Relaxed point defects in Pd2Ge (P-62m)

Each is one defect in a periodic cell, named by the atoms that it adds and removes. Nearby atoms may have rearranged, and its site needn't be the most stable one. Unless it was free, the lattice is the bulk crystal's, which may come from another functional.

One interstitial N atom (Ge27NPd54), relaxed in r2SCAN with the lattice free:
82
Lattice="0 0 -10.5769 0 -11.5725 -0.0001 -10.0221 5.7863 0" pbc="T T T"
Pd -4.676 -8.061 -10.569
Pd -7.401 -5.779 -10.569
Ge -3.367 -5.775 -10.561
Ge -6.69 0.016 -10.561
Ge -0.013 -0.002 -10.561
Pd -8.015 2.293 -10.569
Pd -1.321 -9.291 -10.534
Pd -0.735 -5.784 -10.534
Pd -8.014 -2.259 -10.534
Ge -0.016 -7.707 -8.809
Pd -2.479 -7.319 -8.809
Pd -5.143 -5.773 -8.809
Pd -9.142 -4.247 -8.809
Pd -2.489 -4.205 -8.809
Ge -0.025 -3.854 -8.809
Ge -6.697 -3.839 -8.809
Ge -3.357 -1.92 -8.809
Pd -5.769 -1.529 -8.809
Pd -8.471 0.019 -8.809
Pd -1.812 -0.027 -8.809
Pd -5.8 1.554 -8.809
Ge -3.348 1.932 -8.809
Ge -6.697 3.866 -8.809
Pd -9.149 4.245 -8.809
Pd -1.321 -9.291 -7.085
Ge -3.367 -5.775 -7.058
Pd -0.735 -5.784 -7.085
Pd -8.014 -2.259 -7.085
Ge -6.69 0.016 -7.058
Ge -0.013 -0.002 -7.058
Pd -4.676 -8.061 -7.05
Pd -7.401 -5.779 -7.05
Pd -4.719 -3.536 -7.004
Pd -1.277 -2.292 -7.004
Pd -4.074 0.067 -7.004
Pd -8.015 2.293 -7.05
Ge -3.357 -1.92 -5.481
Ge -3.361 -9.616 -5.334
Ge -0.016 -7.707 -5.318
Pd -2.453 -7.321 -5.322
Pd -5.124 -5.826 -5.273
Pd -2.463 -4.261 -5.281
Pd -9.154 -4.224 -5.322
Ge -6.712 -3.863 -5.334
Pd -5.831 -1.524 -5.281
Pd -8.485 -0.002 -5.322
Pd -1.776 0.024 -5.281
Pd -5.855 1.563 -5.273
Ge -10.019 1.931 -5.334
Ge -6.697 3.866 -5.261
Pd -9.113 4.288 -5.273
Pd -1.293 -9.25 -3.521
Pd -4.584 -8.126 -3.521
Ge -3.337 -5.839 -3.521
Pd -0.714 -5.829 -3.521
Ge -9.995 -5.73 -3.521
Pd -7.391 -5.667 -3.521
Pd -4.842 -3.596 -3.521
Pd -1.163 -2.369 -3.521
Pd -8.063 -2.255 -3.521
N -3.357 -1.92 -3.521
Ge -6.76 0.022 -3.521
Pd -4.065 0.204 -3.521
Pd -8.117 2.246 -3.521
Pd -5.124 -5.826 -1.769
Pd -2.463 -4.261 -1.761
Pd -5.831 -1.524 -1.761
Pd -1.776 0.024 -1.761
Pd -5.855 1.563 -1.769
Ge -6.697 3.866 -1.78
Pd -9.113 4.288 -1.769
Ge -3.361 -9.616 -1.708
Ge -0.016 -7.707 -1.724
Pd -2.453 -7.321 -1.72
Pd -9.153 -4.224 -1.72
Ge -6.712 -3.863 -1.708
Pd -8.485 -0.002 -1.72
Ge -10.019 1.931 -1.708
Ge -3.357 -1.92 -1.561
Pd -4.719 -3.536 -0.038
Pd -1.277 -2.292 -0.038
Pd -4.074 0.067 -0.038
